Relaxed structures: Cs2Li3At5

Films of Cs2Li3At5 with (010) faces were cut to different thicknesses. Each has the bulk's composition, and bare surfaces. Indices refer to the conventional cell of the ordered crystal (C2/m). The in-plane lattice was held at the bulk's, and all atoms relaxed.

Cs2Li3At5 (C2/m), relaxed in PBEsol:
{"group": "C2/m", "cell": {"a": 16.904, "b": 4.79, "c": 10.956, "beta": 115.06}, "sites": [["At", "2d", 0, 0.5, 0.5], ["At", "4i", 0.1049, 0.5, 0.9456], ["At", "4i", 0.1444, 0, 0.3064], ["Cs", "4i", 0.1806, 0, 0.7237], ["Li", "2a", 0, 0, 0], ["Li", "4i", 0.0518, 0.5, 0.2866]]}

Cs2Li3At5 (C2/m), relaxed in r2SCAN:
{"group": "C2/m", "cell": {"a": 17.225, "b": 4.863, "c": 11.31, "beta": 115.45}, "sites": [["At", "2d", 0, 0.5, 0.5], ["At", "4i", 0.1039, 0.5, 0.9414], ["At", "4i", 0.1418, 0, 0.3045], ["Cs", "4i", 0.1828, 0, 0.7255], ["Li", "2a", 0, 0, 0], ["Li", "4i", 0.0505, 0.5, 0.2908]]}

The (010) surface of Cs2Li3At5 (C2/m), 4.8 Å film, relaxed in HSE06:
20
Lattice="16.1296 -0.0623 0 -2.7411 10.9888 0 0 0 15.3954" pbc="T T F"
At -1.371 5.494 5.226
At 1.643 1.769 5.948
At 11.745 9.158 5.948
Li 15.261 2.845 6.091
Li -1.873 8.082 6.091
At 8.661 3.345 6.912
At 4.728 7.581 6.912
Li 0 0 7.513
Cs 4.989 0.158 7.523
Cs 8.4 10.768 7.523
Cs 1.706 5.305 7.872
Li 6.694 5.463 7.883
Cs 11.683 5.622 7.872
At 14.163 2.056 8.484
At -0.775 8.871 8.484
Li 7.563 2.556 9.304
Li 5.826 8.37 9.304
At 5.051 3.694 9.447
At 8.337 7.232 9.447
At 8.065 -0.031 10.169

The (010) surface of Cs2Li3At5 (C2/m), 4.8 Å film, relaxed in PBEsol:
20
Lattice="15.7771 0.001 0 -2.6392 10.6345 0 0 0 15.3954" pbc="T T F"
At -1.32 5.317 5.118
At 1.673 1.649 5.992
Li 14.906 2.725 5.994
Li -1.768 7.91 5.994
At 11.465 8.987 5.992
At 8.508 3.177 6.93
At 4.63 7.458 6.93
Li 0 0 7.62
Cs 4.958 0.165 7.598
Cs 8.18 10.47 7.598
Cs 1.611 5.153 7.798
Li 6.569 5.318 7.775
Cs 11.527 5.483 7.798
At 13.838 2.142 8.465
At -0.7 8.494 8.465
Li 7.44 2.594 9.402
At 4.896 3.669 9.403
At 8.242 6.967 9.403
Li 5.698 8.042 9.402
At 7.889 0.001 10.278

The (010) surface of Cs2Li3At5 (C2/m), 4.8 Å film, relaxed in r2SCAN:
20
Lattice="16.0299 -0.0571 0 -2.7207 10.982 0 0 0 15.3954" pbc="T T F"
At -1.36 5.491 5.157
At 1.667 1.756 5.957
Li 15.16 2.829 6.02
Li -1.851 8.096 6.02
At 11.642 9.169 5.957
At 8.633 3.293 6.938
At 4.676 7.632 6.938
Li 0 0 7.535
Cs 5.02 0.157 7.495
Cs 8.289 10.768 7.495
Cs 1.635 5.305 7.9
Li 6.655 5.462 7.86
Cs 11.675 5.62 7.9
At 14.052 2.113 8.458
At -0.742 8.812 8.458
Li 7.525 2.576 9.376
At 4.988 3.707 9.438
At 8.322 7.218 9.438
Li 5.785 8.349 9.376
At 8.015 -0.029 10.238

The (010) surface of Cs2Li3At5 (C2/m), 7.2 Å film, relaxed in HSE06:
30
Lattice="16.1296 -0.0623 0 -2.7411 10.9888 0 0 0 17.7908" pbc="T T F"
At -1.371 5.494 6.213
At 8.755 3.623 6.296
At 4.633 7.303 6.296
Cs 5.043 0.555 6.388
Cs 8.345 10.371 6.388
At 1.34 1.736 6.712
At 12.049 9.19 6.712
Li 15.032 2.815 6.945
Li -1.643 8.112 6.945
Li 6.694 5.463 7.084
Li 0 0 8.895
At 8.065 -0.031 8.895
At 13.211 1.856 8.895
Li 8.044 2.843 8.895
At 5.264 3.606 8.895
Cs 1.784 5.309 8.895
Cs 11.604 5.618 8.895
At 8.124 7.321 8.895
Li 5.344 8.083 8.895
At 0.177 9.071 8.895
Li 6.694 5.463 10.707
Li 15.032 2.815 10.845
Li -1.643 8.112 10.845
At 1.34 1.736 11.079
At 12.049 9.19 11.079
Cs 5.043 0.555 11.403
Cs 8.345 10.371 11.403
At 8.755 3.623 11.495
At 4.633 7.303 11.495
At -1.371 5.494 11.578

The (010) surface of Cs2Li3At5 (C2/m), 7.2 Å film, relaxed in PBEsol:
30
Lattice="15.7771 0.001 0 -2.6392 10.6345 0 0 0 17.7908" pbc="T T F"
At -1.32 5.317 6.235
At 8.716 3.529 6.318
At 4.422 7.107 6.318
Cs 5.01 0.39 6.422
Cs 8.128 10.246 6.422
At 1.414 1.637 6.746
At 11.724 8.998 6.746
Li 14.71 2.691 6.906
Li -1.572 7.944 6.906
Li 6.569 5.318 7.08
Li 0 0 8.895
At 7.889 0.001 8.895
At 12.887 1.859 8.895
Li 7.943 2.831 8.895
At 5.169 3.478 8.895
Cs 1.728 5.102 8.895
Cs 11.41 5.534 8.895
At 7.968 7.157 8.895
Li 5.195 7.804 8.895
At 0.251 8.777 8.895
Li 6.569 5.318 10.711
Li 14.71 2.691 10.885
Li -1.572 7.944 10.885
At 1.414 1.637 11.045
At 11.724 8.998 11.045
Cs 5.01 0.39 11.369
Cs 8.128 10.246 11.369
At 8.716 3.529 11.473
At 4.422 7.107 11.473
At -1.32 5.317 11.556

The (010) surface of Cs2Li3At5 (C2/m), 7.2 Å film, relaxed in r2SCAN:
30
Lattice="16.0299 -0.0571 0 -2.7207 10.982 0 0 0 17.7908" pbc="T T F"
At -1.36 5.491 6.232
At 8.77 3.614 6.287
At 4.539 7.31 6.287
Cs 5.05 0.489 6.37
Cs 8.26 10.436 6.37
At 1.356 1.738 6.708
At 11.953 9.187 6.708
Li 14.919 2.793 6.922
Li -1.61 8.131 6.922
Li 6.655 5.462 7.065
Li 0 0 8.895
At 8.015 -0.029 8.895
At 13.075 1.861 8.895
Li 8.034 2.848 8.895
At 5.239 3.581 8.895
Cs 1.763 5.281 8.895
Cs 11.546 5.644 8.895
At 8.07 7.344 8.895
Li 5.275 8.077 8.895
At 0.235 9.064 8.895
Li 6.655 5.462 10.726
Li 14.919 2.793 10.869
Li -1.61 8.131 10.869
At 1.356 1.738 11.083
At 11.953 9.187 11.083
Cs 5.05 0.489 11.421
Cs 8.26 10.436 11.421
At 8.77 3.614 11.504
At 4.539 7.31 11.504
At -1.36 5.491 11.559

The (010) surface of Cs2Li3At5 (C2/m), 9.6 Å film, relaxed in HSE06:
40
Lattice="16.1296 -0.0623 0 -2.7411 10.9888 0 0 0 20.1862" pbc="T T F"
At -1.371 5.494 5.732
At 1.331 1.793 6.318
At 12.057 9.134 6.318
At 8.511 3.569 6.553
At 4.877 7.358 6.553
Li 15.008 2.867 6.672
Li -1.619 8.059 6.672
Cs 5.173 0.947 6.769
Cs 8.216 9.98 6.769
Li 6.694 5.463 7.692
Cs 1.843 5.361 8.226
Cs 11.545 5.566 8.226
Li 0 0 8.281
At 13.269 1.799 8.595
At 0.12 9.127 8.595
Li 8.054 2.823 9.248
Li 5.335 8.104 9.248
At 8.065 -0.031 9.359
At 5.346 3.693 9.547
At 8.042 7.234 9.547
At 1.348 1.771 10.639
At 12.04 9.156 10.639
At -1.371 5.494 10.827
Li 14.77 2.578 10.938
Li -1.381 8.348 10.938
At 9.555 3.602 11.591
At 3.834 7.325 11.591
Li 6.694 5.463 11.905
Cs 4.851 0.102 11.961
Cs 8.538 10.824 11.961
Li 0 0 12.494
Cs 1.521 4.517 13.417
Cs 11.867 6.41 13.417
Li 7.816 2.534 13.514
Li 5.572 8.393 13.514
At 14.312 1.832 13.634
At -0.924 9.094 13.634
At 5.363 3.671 13.868
At 8.025 7.256 13.868
At 8.065 -0.031 14.454

The (010) surface of Cs2Li3At5 (C2/m), 9.6 Å film, relaxed in PBEsol:
40
Lattice="15.7771 0.001 0 -2.6392 10.6345 0 0 0 20.1862" pbc="T T F"
At -1.32 5.317 5.805
At 1.399 1.69 6.507
At 8.404 3.34 6.502
At 4.734 7.295 6.502
At 11.739 8.946 6.507
Cs 5.199 0.755 6.82
Li 14.687 2.768 6.783
Li -1.549 7.867 6.783
Cs 7.939 9.881 6.82
Li 6.569 5.318 7.548
Cs 1.839 5.216 8.213
Cs 11.299 5.42 8.213
Li 0 0 8.498
At 12.898 1.765 8.696
At 0.24 8.871 8.696
Li 7.919 2.795 9.214
Li 5.219 7.841 9.214
At 5.207 3.605 9.43
At 7.931 7.031 9.43
At 7.889 0.001 9.558
At -1.32 5.317 10.628
At 1.362 1.713 10.756
At 11.776 8.923 10.756
Li 14.427 2.524 10.972
Li -1.289 8.111 10.972
At 9.448 3.554 11.49
At 3.69 7.082 11.49
Li 6.569 5.318 11.688
Cs 4.73 0.102 11.973
Cs 8.408 10.533 11.973
Li 0 0 12.638
Li 7.659 2.551 13.404
Cs 1.37 4.563 13.366
Cs 11.768 6.073 13.366
Li 5.479 8.085 13.404
At 13.942 1.979 13.684
At 5.17 3.628 13.679
At 7.968 7.007 13.679
At -0.804 8.657 13.684
At 7.889 0.001 14.381

The (010) surface of Cs2Li3At5 (C2/m), 9.6 Å film, relaxed in r2SCAN:
40
Lattice="16.0299 -0.0571 0 -2.7207 10.982 0 0 0 20.1862" pbc="T T F"
At -1.36 5.491 5.77
At 1.354 1.786 6.366
At 11.955 9.139 6.366
At 8.515 3.53 6.507
At 4.795 7.395 6.507
Cs 5.187 0.866 6.717
Li 14.896 2.846 6.685
Li -1.587 8.079 6.685
Cs 8.122 10.059 6.717
Li 6.655 5.462 7.608
Li 0 0 8.347
Cs 1.836 5.341 8.27
Cs 11.473 5.584 8.27
At 13.137 1.795 8.631
At 0.172 9.13 8.631
Li 8.027 2.822 9.217
Li 5.282 8.103 9.217
At 8.015 -0.029 9.391
At 5.302 3.675 9.478
At 8.007 7.25 9.478
At 1.352 1.788 10.708
At 11.957 9.137 10.708
At -1.36 5.491 10.795
Li 14.657 2.583 10.97
Li -1.348 8.342 10.97
At 9.547 3.611 11.555
At 3.762 7.314 11.555
Li 6.655 5.462 11.839
Cs 4.819 0.121 11.916
Cs 8.49 10.804 11.916
Li 0 0 12.578
Li 7.788 2.559 13.502
Cs 1.468 4.597 13.469
Cs 11.842 6.328 13.469
Li 5.521 8.365 13.502
At 14.17 1.875 13.679
At -0.861 9.05 13.679
At 5.301 3.676 13.82
At 8.008 7.249 13.82
At 8.015 -0.029 14.416
